Relaxed structures: P213 RhSi(111) on Pbam Ca2SnO4(010)

1 cell of RhSi(111) on 2 of Ca2SnO4(010), with [1-10] along [001]; the film is strained by +0.3% and −1.2% in the plane and +0.6% along its normal. The learned potential PET-MAD placed the film on the substrate, for up to three pairs of terminations. DFT then relaxed up to 6 Å on each side of the interface, with the rest of the substrate held and the rest of the film rigid, and the same atoms of each slab alone.

The interface (16 Ca, 32 O, 20 Rh, 20 Si and 8 Sn atoms), relaxed in r2SCAN+rVV10:
96
Lattice="-6.5358 0 0 -3.2679 -5.7479 0 0 0 46.08" pbc="T T F"
O -8.17 -5.042 7.073
O -4.902 -5.042 7.073
Ca -6.535 -3.573 7.075
Ca -3.267 -3.573 7.075
O -4.902 -2.159 8.052
O -1.634 -2.159 8.052
Ca -6.535 -0.454 8.201
Ca -3.267 -0.454 8.201
O -6.537 -4.192 9.521
O -3.269 -4.192 9.521
Sn -8.17 -2.888 9.957
Sn -4.902 -2.888 9.957
O -6.536 -1.583 10.431
O -3.268 -1.583 10.431
Ca -6.536 -5.345 11.714
Ca -3.268 -5.345 11.714
O -8.17 -3.66 11.825
O -4.902 -3.66 11.825
O -4.902 -0.786 12.925
O -1.634 -0.786 12.925
Ca -6.536 -2.471 13.036
Ca -3.268 -2.471 13.036
O -6.536 -4.443 14.32
O -3.268 -4.443 14.32
Sn -4.902 0 14.795
Sn -1.634 0 14.795
O -6.536 -1.305 15.27
O -3.268 -1.305 15.27
Ca -6.536 -3.277 16.554
Ca -3.268 -3.277 16.554
O -8.17 -4.962 16.666
O -4.902 -4.962 16.666
O -4.902 -2.088 17.765
O -1.634 -2.088 17.765
Ca -6.536 -0.403 17.877
Ca -3.268 -0.403 17.877
O -6.536 -4.179 19.16
O -3.268 -4.179 19.16
Sn -4.902 -2.874 19.635
Sn -1.634 -2.874 19.635
O -6.537 -1.564 20.072
O -3.269 -1.562 20.147
Ca -3.266 -5.405 21.372
Ca -6.533 -5.299 21.455
O -8.175 -3.663 21.488
O -4.895 -3.661 21.511
Ca -3.258 -2.388 22.502
O -4.999 -0.845 22.688
O -1.571 -0.712 22.677
Ca -6.596 -2.549 22.905
O -6.591 -4.697 23.794
O -2.894 -4.18 24.112
Sn -4.996 -5.723 24.607
Sn -4.927 -0.116 24.564
O -3.167 -1.723 24.785
O -6.718 -1.381 24.947
Si -2.979 -3.204 25.486
Rh -4.677 -4.192 26.847
Rh -7.371 -2.719 26.804
Rh -3.926 -0.001 26.955
Si -9.007 -4.524 27.64
Si -5.281 -1.796 27.627
Si -1.581 -0.668 27.722
Rh -3.107 -2.362 28.483
Si -6.421 -4.195 28.625
Rh -7.048 -1.965 29.539
Rh -4.078 -4.835 29.551
Rh -4.736 -0.272 29.611
Si -8.6 -3.68 30.39
Si -4.741 -2.614 30.363
Si -2.506 -0.766 30.384
Rh -6.368 -4.262 31.199
Si -6.384 -0.43 31.387
Rh -3.735 -3.888 32.251
Rh -1.468 -2.134 32.253
Rh -4.102 -1.023 32.255
Si -5.345 -5.568 33.097
Si -7.996 -4.514 33.097
Si -5.769 -2.705 33.099
Rh -6.373 -0.433 33.913
Si -3.11 -2.345 34.074
Rh -4.752 -4.087 34.948
Rh -3.763 -0.018 34.947
Rh -7.329 -2.927 34.96
Si -9.032 -4.612 35.816
Si -5.358 -1.72 35.827
Si -1.46 -0.668 35.818
Rh -3.111 -2.335 36.468
Si -6.372 -4.261 36.769
Rh -3.989 -4.744 37.662
Rh -7.146 -1.903 37.67
Rh -4.707 -0.342 37.673
Si -4.853 -2.575 38.445
Si -8.551 -3.743 38.46
Si -2.431 -0.638 38.465
Rh -6.369 -4.228 39.07

The strained slab of P213 RhSi(111) alone (20 Rh and 20 Si atoms), relaxed in r2SCAN+rVV10:
40
Lattice="-6.5358 0 0 -3.2679 -5.7479 0 0 0 25.92" pbc="T T F"
Si -3.135 -2.542 6.488
Rh -4.724 -4.316 7.272
Rh -7.356 -3.08 7.267
Rh -3.821 -0.264 7.266
Si -9.042 -4.77 7.932
Si -5.319 -1.978 7.92
Si -1.519 -0.903 7.915
Rh -3.117 -2.547 8.932
Si -6.394 -4.462 9.013
Rh -4.115 -5.055 9.904
Rh -7.013 -2.167 9.894
Rh -4.756 -0.414 9.898
Si -8.616 -3.874 10.735
Si -4.77 -2.789 10.735
Si -2.497 -0.963 10.736
Rh -6.387 -4.459 11.537
Si -6.39 -0.627 11.721
Rh -3.748 -4.081 12.593
Rh -1.481 -2.326 12.595
Rh -4.115 -1.215 12.597
Si -8.01 -4.706 13.439
Si -5.782 -2.898 13.441
Si -2.09 -0.012 13.439
Rh -6.386 -0.625 14.255
Si -3.123 -2.538 14.415
Rh -4.765 -4.279 15.29
Rh -7.343 -3.12 15.302
Rh -3.776 -0.21 15.289
Si -9.045 -4.804 16.158
Si -5.371 -1.912 16.169
Si -1.474 -0.861 16.159
Rh -3.124 -2.527 16.81
Si -6.385 -4.454 17.111
Rh -4.002 -4.936 18.003
Rh -7.159 -2.096 18.012
Rh -4.72 -0.534 18.014
Si -8.564 -3.936 18.802
Si -4.866 -2.767 18.787
Si -2.444 -0.831 18.806
Rh -6.382 -4.421 19.412

The interface (16 Ca, 32 O, 20 Rh, 20 Si and 8 Sn atoms), relaxed in r2SCAN+rVV10:
96
Lattice="-6.5358 0 0 -3.2679 -5.7479 0 0 0 44.8" pbc="T T F"
O -8.17 -5.042 6.681
O -4.902 -5.042 6.681
Ca -6.535 -3.573 6.684
Ca -3.267 -3.573 6.684
O -4.902 -2.159 7.661
O -1.634 -2.159 7.661
Ca -6.535 -0.454 7.809
Ca -3.267 -0.454 7.809
O -6.537 -4.192 9.13
O -3.269 -4.192 9.13
Sn -8.17 -2.888 9.566
Sn -4.902 -2.888 9.566
O -6.536 -1.583 10.04
O -3.268 -1.583 10.04
Ca -6.536 -5.345 11.322
Ca -3.268 -5.345 11.322
O -8.17 -3.66 11.434
O -4.902 -3.66 11.434
O -4.902 -0.786 12.533
O -1.634 -0.786 12.533
Ca -6.536 -2.471 12.645
Ca -3.268 -2.471 12.645
O -6.536 -4.443 13.929
O -3.268 -4.443 13.929
Sn -4.902 0 14.404
Sn -1.634 0 14.404
O -6.536 -1.305 14.879
O -3.268 -1.305 14.879
Ca -6.536 -3.277 16.163
Ca -3.268 -3.277 16.163
O -8.17 -4.962 16.274
O -4.902 -4.962 16.274
O -4.902 -2.088 17.374
O -1.634 -2.088 17.374
Ca -6.536 -0.403 17.485
Ca -3.268 -0.403 17.485
O -6.536 -4.179 18.769
O -3.268 -4.179 18.769
Sn -4.902 -2.874 19.244
Sn -1.634 -2.874 19.244
O -6.536 -1.569 19.731
O -3.265 -1.571 19.716
Ca -6.526 -5.355 20.98
Ca -3.264 -5.333 21.019
O -8.16 -3.654 21.111
O -4.903 -3.658 21.105
O -4.855 -0.718 22.221
Ca -6.521 -2.465 22.271
Ca -3.273 -2.464 22.315
O -1.669 -0.758 22.271
O -3.273 -4.497 23.423
O -6.491 -4.444 23.732
Sn -8.235 -5.651 24.084
Sn -4.798 -5.677 24.117
O -6.427 -1.508 24.312
O -3.352 -1.545 24.447
Rh -6.753 -3.038 25.677
Si -3.383 -1.292 26.052
Rh -8.191 -5.3 26.718
Rh -3.959 -3.531 26.713
Rh -1.197 -0.57 26.709
Si -6.042 -4.627 27.411
Si -5.652 -1.84 27.411
Si -1.721 -2.907 27.473
Si -3.357 -5.064 28.518
Rh -3.378 -1.242 28.451
Rh -7.632 -4.482 29.381
Rh -5.029 -3.355 29.364
Rh -7.28 -1.602 29.361
Si -5.595 -5.644 30.215
Si -2.764 -2.807 30.238
Si -5.033 -0.985 30.229
Rh -3.378 -5.052 31.047
Si -6.646 -3.145 31.215
Rh -7.274 -5.435 32.084
Rh -4.373 -2.552 32.088
Rh -1.739 -1.441 32.086
Si -4.999 -4.809 32.93
Si -2.348 -3.755 32.93
Si -6.04 -0.87 32.932
Rh -6.644 -3.145 33.725
Si -3.38 -1.23 33.897
Rh -8.284 -5.24 34.791
Rh -4.034 -3.553 34.789
Rh -1.069 -0.652 34.794
Si -6.039 -4.715 35.617
Si -1.73 -2.899 35.617
Si -5.618 -1.853 35.618
Rh -3.376 -1.239 36.319
Si -3.375 -5.068 36.72
Rh -7.656 -4.582 37.499
Rh -4.916 -3.336 37.503
Rh -7.351 -1.541 37.498
Si -2.686 -2.944 38.147
Si -5.152 -0.984 38.134
Si -5.521 -5.534 38.154

The strained slab of P213 RhSi(111) alone (20 Rh and 20 Si atoms), relaxed in r2SCAN+rVV10:
40
Lattice="-6.5358 0 0 -3.2679 -5.7479 0 0 0 25.6" pbc="T T F"
Rh -6.617 -3.154 6.628
Si -3.364 -1.239 6.76
Rh -8.239 -5.372 7.511
Rh -3.901 -3.463 7.504
Rh -1.163 -0.616 7.512
Si -6.001 -4.712 8.234
Si -1.708 -2.906 8.246
Si -5.589 -1.833 8.232
Rh -3.354 -1.238 9.221
Si -3.358 -5.066 9.282
Rh -4.995 -3.36 10.149
Rh -7.601 -4.476 10.155
Rh -7.253 -1.625 10.154
Si -5.582 -5.661 11.018
Si -2.734 -2.815 11.02
Si -4.998 -0.994 11.022
Rh -3.35 -5.069 11.803
Si -6.621 -3.159 12.002
Rh -7.249 -5.449 12.87
Rh -4.348 -2.567 12.874
Rh -1.714 -1.456 12.872
Si -4.974 -4.824 13.716
Si -2.322 -3.77 13.716
Si -6.015 -0.884 13.718
Rh -6.619 -3.159 14.512
Si -3.355 -1.245 14.684
Rh -8.259 -5.255 15.578
Rh -4.01 -3.567 15.575
Rh -1.044 -0.667 15.58
Si -6.014 -4.73 16.404
Si -1.705 -2.913 16.403
Si -5.593 -1.868 16.405
Rh -3.351 -1.254 17.106
Si -3.35 -5.083 17.506
Rh -7.631 -4.596 18.286
Rh -4.891 -3.35 18.29
Rh -7.326 -1.555 18.284
Si -5.496 -5.548 18.94
Si -2.661 -2.958 18.933
Si -5.127 -0.998 18.921

The interface (16 Ca, 32 O, 20 Rh, 20 Si and 8 Sn atoms), relaxed in r2SCAN+rVV10:
96
Lattice="-6.5358 0 0 -3.2679 -5.7479 0 0 0 46.08" pbc="T T F"
O -6.536 -4.664 6.792
O -3.268 -4.664 6.792
Sn -4.903 -0.036 7.404
Sn -1.635 -0.036 7.404
O -6.536 -1.327 7.771
O -3.268 -1.327 7.771
Ca -6.536 -3.281 8.974
Ca -3.268 -3.281 8.974
O -8.171 -4.953 9.228
O -4.904 -4.953 9.228
O -4.904 -2.093 10.24
O -1.636 -2.093 10.24
Ca -6.537 -0.406 10.426
Ca -3.269 -0.406 10.426
O -6.536 -4.179 11.672
O -3.268 -4.179 11.672
Sn -4.902 -2.874 12.114
Sn -1.634 -2.874 12.114
O -6.536 -1.569 12.589
O -3.268 -1.569 12.589
Ca -6.536 -5.345 13.872
Ca -3.268 -5.345 13.872
O -8.17 -3.66 13.984
O -4.902 -3.66 13.984
O -4.902 -0.786 15.083
O -1.634 -0.786 15.083
Ca -6.536 -2.471 15.195
Ca -3.268 -2.471 15.195
O -6.536 -4.443 16.479
O -3.268 -4.443 16.479
Sn -4.902 0 16.954
Sn -1.634 0 16.954
O -6.536 -1.305 17.429
O -3.268 -1.305 17.429
Ca -6.536 -3.277 18.713
Ca -3.268 -3.277 18.713
O -8.17 -4.962 18.824
O -4.902 -4.962 18.824
O -4.9 -2.089 19.915
O -1.638 -2.081 19.911
Ca -6.535 -0.406 20.006
Ca -3.27 -0.397 20.033
O -6.543 -4.175 21.318
O -3.265 -4.173 21.29
Sn -4.902 -2.884 21.773
Sn -1.639 -2.863 21.771
O -6.533 -1.571 22.244
O -3.277 -1.559 22.277
Ca -3.217 -5.339 23.475
Ca -6.588 -5.323 23.597
O -4.891 -3.678 23.645
O -8.189 -3.617 23.642
O -1.595 -0.7 24.721
Ca -6.495 -2.41 24.756
Ca -3.337 -2.381 24.804
O -4.95 -0.736 24.758
Si -1.38 -0.336 26.342
Rh -5.486 -0.04 26.872
Rh -6.06 -4.383 27.217
Rh -1.891 -2.686 27.286
Si -3.791 -4.008 27.816
Si -6.109 -2.079 27.87
Si -3.386 -0.963 27.911
Rh -1.137 -0.421 28.832
Si -7.769 -4.349 28.903
Rh -5.056 -0.815 29.735
Rh -5.395 -3.685 29.84
Rh -2.791 -2.542 29.882
Si -2.792 -0.185 30.639
Si -3.389 -4.86 30.664
Si -7.066 -2.043 30.655
Rh -7.694 -4.294 31.457
Si -4.449 -2.358 31.65
Rh -5.059 -4.661 32.514
Rh -2.158 -1.778 32.518
Rh -6.06 -0.668 32.516
Si -2.784 -4.035 33.36
Si -6.668 -2.982 33.36
Si -3.825 -0.096 33.362
Rh -4.429 -2.368 34.176
Si -1.166 -0.456 34.337
Rh -8.653 -5.622 35.223
Rh -6.075 -4.463 35.211
Rh -1.819 -2.784 35.21
Si -3.82 -3.937 36.079
Si -6.052 -2.133 36.081
Si -3.414 -1.081 36.09
Rh -1.167 -0.466 36.731
Si -7.695 -4.288 37.032
Rh -5.312 -3.805 37.925
Rh -2.762 -2.459 37.936
Rh -5.202 -0.898 37.933
Si -3.339 -4.806 38.723
Si -7.023 -2.163 38.728
Si -2.908 -0.227 38.708
Rh -7.692 -4.321 39.333
